Relaxed structures: Fddd TiGe2(010) on P4/mmm FeNi(101)

1 cell of TiGe2(010) on 2 of FeNi(101), with [101] along [010]; the film is strained by −0.4% and −0.9% in the plane and +0.6% along its normal. The learned potential PET-MAD placed the film on the substrate, for up to three pairs of terminations. DFT then relaxed up to 6 Å on each side of the interface, with the rest of the substrate held and the rest of the film rigid, and the same atoms of each slab alone.

The interface (12 Fe, 12 Ge, 12 Ni and 6 Ti atoms), relaxed in r2SCAN+rVV10:
42
Lattice="-4.9959 0 0 -2.4979 -4.3291 0 0 0 38.4" pbc="T T F"
Fe -6.245 -3.598 7.343
Fe -3.747 -3.598 7.343
Ni -4.996 -1.434 7.343
Ni -2.498 -1.434 7.343
Ni -4.996 -4.322 9.383
Ni -2.498 -4.322 9.383
Fe -3.747 -2.157 9.383
Fe -1.249 -2.157 9.383
Ni -4.996 -2.88 11.424
Ni -2.498 -2.88 11.424
Fe -3.747 -0.716 11.424
Fe -1.249 -0.716 11.424
Fe -6.242 -3.591 13.474
Fe -3.746 -3.589 13.457
Ni -4.996 -1.419 13.469
Ni -2.491 -1.433 13.454
Ni -2.504 -4.3 15.531
Fe -3.728 -2.145 15.476
Fe -1.242 -2.136 15.519
Ni -2.483 -0.001 15.481
Ni -4.951 -2.847 17.417
Fe -3.738 -0.646 17.497
Ni -2.48 -2.858 17.612
Fe -1.24 -0.671 17.642
Ge -2.731 -1.502 19.576
Ge -7.259 -4.201 19.701
Ti -5.17 -2.581 19.743
Ge -1.575 -0.29 21.389
Ti -2.602 -2.606 21.969
Ge -5.112 -2.429 22.573
Ge -3.829 -0.331 23.348
Ti -1.337 -0.369 24.066
Ge -2.599 -2.526 24.784
Ge -5.097 -2.526 25.518
Ti -3.85 -0.363 26.245
Ge -1.352 -0.36 26.969
Ge -2.597 -2.528 27.63
Ti -5.096 -2.526 28.3
Ge -3.842 -0.362 29.238
Ge -1.345 -0.369 29.863
Ti -2.597 -2.532 30.363
Ge -5.097 -2.539 31.091

The strained slab of Fddd TiGe2(010) alone (12 Ge and 6 Ti atoms), relaxed in r2SCAN+rVV10:
18
Lattice="-4.9959 0 0 -2.4979 -4.3291 0 0 0 25.6" pbc="T T F"
Ge -2.624 -2.641 6.821
Ti -5.103 -2.47 7.575
Ge -3.75 -0.368 7.995
Ge -1.266 -0.278 8.697
Ti -2.548 -2.439 9.617
Ge -5.049 -2.467 10.313
Ge -3.801 -0.294 10.953
Ti -1.3 -0.292 11.659
Ge -2.548 -2.455 12.435
Ge -5.046 -2.455 13.169
Ti -3.799 -0.291 13.897
Ge -1.3 -0.289 14.621
Ge -2.546 -2.457 15.281
Ti -5.045 -2.454 15.951
Ge -3.791 -0.291 16.89
Ge -1.294 -0.298 17.515
Ti -2.546 -2.461 18.015
Ge -5.045 -2.468 18.743
